Relaxed structures from a DFT study of a free-standing (011) film of 8 cation layers cut from monoclinic (P21/c) Hf0.5Zr0.5O2; Hf and Zr in alternate planes, 1×2 cell, bare

They can include metastable forms, forms that only their symmetry keeps from distorting, and reference structures, such as a clean host or a free molecule. Many lattices were held, and may come from another functional. Learned potentials proposed many of the starting structures, and made any amorphous part.

A film (16 Hf, 64 O and 16 Zr atoms), relaxed in r2SCAN+rVV10:
96
Lattice="5.1073 0 0 1.6838 14.7214 0 0 0 27.4" pbc="T T F"
O 3.437 0.098 7.007
O 4.279 7.459 7.007
O 0.817 2.784 7.158
O 1.659 10.145 7.158
O 1.651 6.335 7.306
O 2.493 13.696 7.306
Zr 2.137 4.322 7.545
Zr 2.979 11.683 7.545
Hf 1.781 0.897 7.651
Hf 2.623 8.258 7.651
O 4.055 4.784 8.007
O 4.897 12.144 8.007
O 2.973 2.498 8.288
O 3.815 9.859 8.288
Zr 5.053 6.538 8.609
Zr 5.895 13.899 8.609
O 0.183 1.043 9.097
Hf 4.71 3.051 9.102
O 1.025 8.404 9.097
Hf 5.552 10.412 9.102
O 1.157 4.589 9.249
O 1.999 11.949 9.249
O 3.318 7.358 9.388
O 4.16 14.718 9.388
O 3.542 3.767 10.658
O 4.384 11.128 10.658
O 5.737 6.484 10.856
O 6.579 13.845 10.856
Zr 1.328 0.636 10.977
O 0.723 2.703 10.981
Zr 2.169 7.997 10.977
O 1.565 10.064 10.981
Hf 1.781 4.646 11.299
Hf 2.622 12.007 11.299
O 3.125 1.203 11.828
O 3.966 8.564 11.828
O 2.921 6.205 11.927
O 3.763 13.565 11.927
Zr 4.244 2.799 12.479
Zr 5.086 10.16 12.479
O 5.312 4.742 12.768
Hf 4.69 6.782 12.765
O 6.154 12.102 12.768
Hf 5.532 14.142 12.765
O 0.294 0.925 12.908
O 1.136 8.286 12.908
O 2.482 3.678 13.044
O 3.324 11.039 13.044
O 2.681 0.07 14.349
O 3.523 7.43 14.349
O 4.895 2.826 14.542
O 5.737 10.187 14.542
O 5.823 6.398 14.646
O 6.665 13.759 14.646
Zr 1.342 4.337 14.656
Zr 2.184 11.697 14.656
Hf 0.937 0.962 14.949
Hf 1.778 8.322 14.949
O 3.137 4.879 15.48
O 3.979 12.24 15.48
O 2.086 2.527 15.591
O 2.928 9.887 15.591
Zr 4.238 6.476 16.114
Zr 5.08 13.836 16.114
O 4.465 1.084 16.436
O 5.307 8.445 16.436
Hf 3.856 3.123 16.46
Hf 4.698 10.484 16.46
O 5.407 4.62 16.595
O 6.249 11.98 16.595
O 2.46 7.337 16.73
O 3.302 14.698 16.73
O 2.705 3.783 18.026
O 3.546 11.144 18.026
O 4.879 6.516 18.173
O 5.72 13.877 18.173
Zr 0.481 0.725 18.327
O 5.002 2.743 18.33
Zr 1.323 8.085 18.327
O 5.843 10.104 18.33
Hf 0.97 4.594 18.775
Hf 1.812 11.954 18.775
O 2.243 1.238 19.096
O 3.085 8.599 19.096
O 1.99 6.302 19.397
O 2.832 13.663 19.397
Zr 3.407 2.881 19.817
Hf 3.896 6.791 19.847
Zr 4.249 10.242 19.817
Hf 4.738 14.152 19.847
O 4.409 4.818 20.118
O 5.251 12.178 20.118
O 4.362 0.944 20.291
O 5.203 8.304 20.291
O 1.732 3.635 20.393
O 2.574 10.996 20.393
